Relaxed structures: GaSb/Hg0.0625Zn0.9375Te on InAs(110)

Each layer is strained to the substrate's lattice, and an alloy is one quasirandom cell.

Bulk Hg0.0625Zn0.9375Te, strained in its (110) plane (Hg0.0625Zn0.9375Te), relaxed in r2SCAN+rVV10:
{"group": "Pm", "cell": {"a": 8.675, "b": 8.607, "c": 12.172, "beta": 90.0}, "sites": [["Hg", "1a", 0.8746, 0, 0.9995], ["Te", "1a", 0.1255, 0, 0.3756], ["Te", "1a", 0.1367, 0, 0.8678], ["Te", "1a", 0.6126, 0, 0.8675], ["Te", "1a", 0.6254, 0, 0.3755], ["Te", "1b", 0.1253, 0.5, 0.8752], ["Te", "1b", 0.1264, 0.5, 0.3775], ["Te", "1b", 0.6241, 0.5, 0.3775], ["Te", "1b", 0.6254, 0.5, 0.8751], ["Te", "2c", 0.3744, 0.2513, 0.623], ["Te", "2c", 0.3751, 0.2501, 0.1255], ["Te", "2c", 0.8746, 0.2499, 0.6252], ["Te", "2c", 0.875, 0.2619, 0.1331], ["Zn", "1a", 0.375, 0, 0.0006], ["Zn", "1a", 0.3757, 0, 0.4992], ["Zn", "1a", 0.8756, 0, 0.4997], ["Zn", "1b", 0.3754, 0.5, 0.4994], ["Zn", "1b", 0.3757, 0.5, 0.9996], ["Zn", "1b", 0.8754, 0.5, 0.5003], ["Zn", "1b", 0.8756, 0.5, 0.999], ["Zn", "2c", 0.1258, 0.2525, 0.7475], ["Zn", "2c", 0.1277, 0.2512, 0.2521], ["Zn", "2c", 0.6224, 0.2512, 0.252], ["Zn", "2c", 0.6229, 0.2527, 0.7472]]}

A superlattice of the two layers (32 Ga, 2 Hg, 32 Sb, 32 Te and 30 Zn atoms), relaxed in r2SCAN:
128
Lattice="8.6069 0 0 0 12.172 0 0 0 34.6689" pbc="T T T"
Sb 2.152 4.589 1.041
Sb 6.454 4.589 1.041
Sb 2.15 10.676 1.04
Sb 6.457 10.676 1.04
Ga 4.303 0.006 1.144
Ga 0 6.094 1.143
Ga 0 0.01 1.155
Ga 4.303 6.094 1.15
Sb 0 1.616 3.242
Sb 4.303 1.613 3.237
Ga 2.153 3.144 3.239
Ga 6.454 3.144 3.239
Sb 0 7.7 3.238
Sb 4.303 7.699 3.241
Ga 2.153 9.229 3.237
Ga 6.454 9.229 3.237
Ga 0 0.089 5.394
Ga 4.303 0.089 5.399
Sb 2.152 4.65 5.408
Sb 6.455 4.65 5.408
Ga 0 6.176 5.399
Ga 4.303 6.175 5.397
Sb 2.151 10.734 5.409
Sb 6.455 10.734 5.409
Sb 0 1.615 7.549
Sb 4.303 1.61 7.565
Ga 2.153 3.139 7.573
Ga 6.454 3.139 7.573
Sb 0 7.694 7.566
Sb 4.303 7.694 7.56
Ga 2.152 9.221 7.575
Ga 6.455 9.221 7.575
Ga 0 0.091 9.698
Ga 4.303 0.092 9.729
Sb 2.152 4.653 9.74
Sb 6.455 4.653 9.74
Ga 0 6.18 9.734
Ga 4.303 6.18 9.723
Sb 2.15 10.74 9.737
Sb 6.457 10.74 9.737
Sb 0 1.599 11.858
Sb 4.303 1.603 11.899
Ga 2.15 3.129 11.902
Ga 6.457 3.129 11.902
Sb 0 7.697 11.901
Sb 4.303 7.716 11.873
Ga 2.146 9.231 11.909
Ga 6.46 9.231 11.909
Ga 0 0.08 14.011
Sb 2.163 4.678 14.045
Sb 6.444 4.678 14.045
Ga 4.303 6.208 14.027
Ga 4.303 0.104 14.076
Ga 0 6.197 14.077
Sb 2.158 10.734 14.088
Sb 6.449 10.734 14.088
Sb 0 1.675 16.093
Ga 2.199 3.099 16.152
Ga 6.408 3.099 16.152
Ga 2.169 9.111 16.178
Ga 6.438 9.111 16.178
Sb 4.303 1.534 16.289
Sb 0 7.628 16.285
Sb 4.303 7.59 16.255
Hg 0 0.075 18.249
Te 2.149 4.513 18.434
Te 6.457 4.513 18.434
Zn 0 6.074 18.371
Zn 4.303 6.066 18.367
Te 2.23 10.524 18.444
Te 6.376 10.524 18.444
Zn 4.303 12.153 18.387
Te 4.303 1.433 20.6
Zn 2.161 2.969 20.6
Zn 6.446 2.969 20.6
Te 0 7.506 20.6
Te 4.303 7.491 20.601
Zn 2.158 9.009 20.603
Zn 6.449 9.009 20.603
Te 0 1.499 20.683
Te 2.163 4.497 22.747
Te 6.444 4.497 22.747
Te 2.153 10.555 22.748
Te 6.454 10.555 22.748
Zn 0 5.998 22.761
Zn 4.304 6.002 22.757
Zn 0 12.075 22.757
Zn 4.303 12.085 22.759
Te 0 1.51 24.832
Te 4.303 1.429 24.922
Zn 2.169 2.979 24.9
Zn 6.438 2.979 24.9
Te 0 7.509 24.923
Te 4.303 7.487 24.917
Zn 2.16 9.013 24.889
Zn 6.447 9.013 24.889
Te 2.151 4.469 27.08
Te 6.456 4.469 27.08
Zn 0 5.992 27.084
Zn 4.303 5.99 27.093
Te 2.254 10.462 27.081
Te 6.353 10.462 27.081
Hg 0 12.099 27.131
Zn 4.304 12.094 27.086
Te 4.303 1.438 29.251
Zn 2.174 2.995 29.265
Zn 6.433 2.995 29.265
Te 0 7.505 29.252
Te 4.303 7.473 29.283
Zn 2.163 9.005 29.263
Zn 6.444 9.005 29.263
Te 0 1.535 29.406
Te 2.159 4.493 31.428
Te 6.448 4.493 31.428
Zn 0 5.996 31.418
Te 2.152 10.559 31.393
Te 6.455 10.559 31.393
Zn 4.303 12.079 31.407
Zn 4.303 6 31.461
Zn 0 12.072 31.462
Te 0 1.479 33.587
Te 4.303 1.473 33.555
Zn 2.154 3.034 33.626
Zn 6.453 3.034 33.626
Te 0 7.568 33.559
Te 4.303 7.58 33.58
Zn 2.149 9.129 33.619
Zn 6.458 9.129 33.619
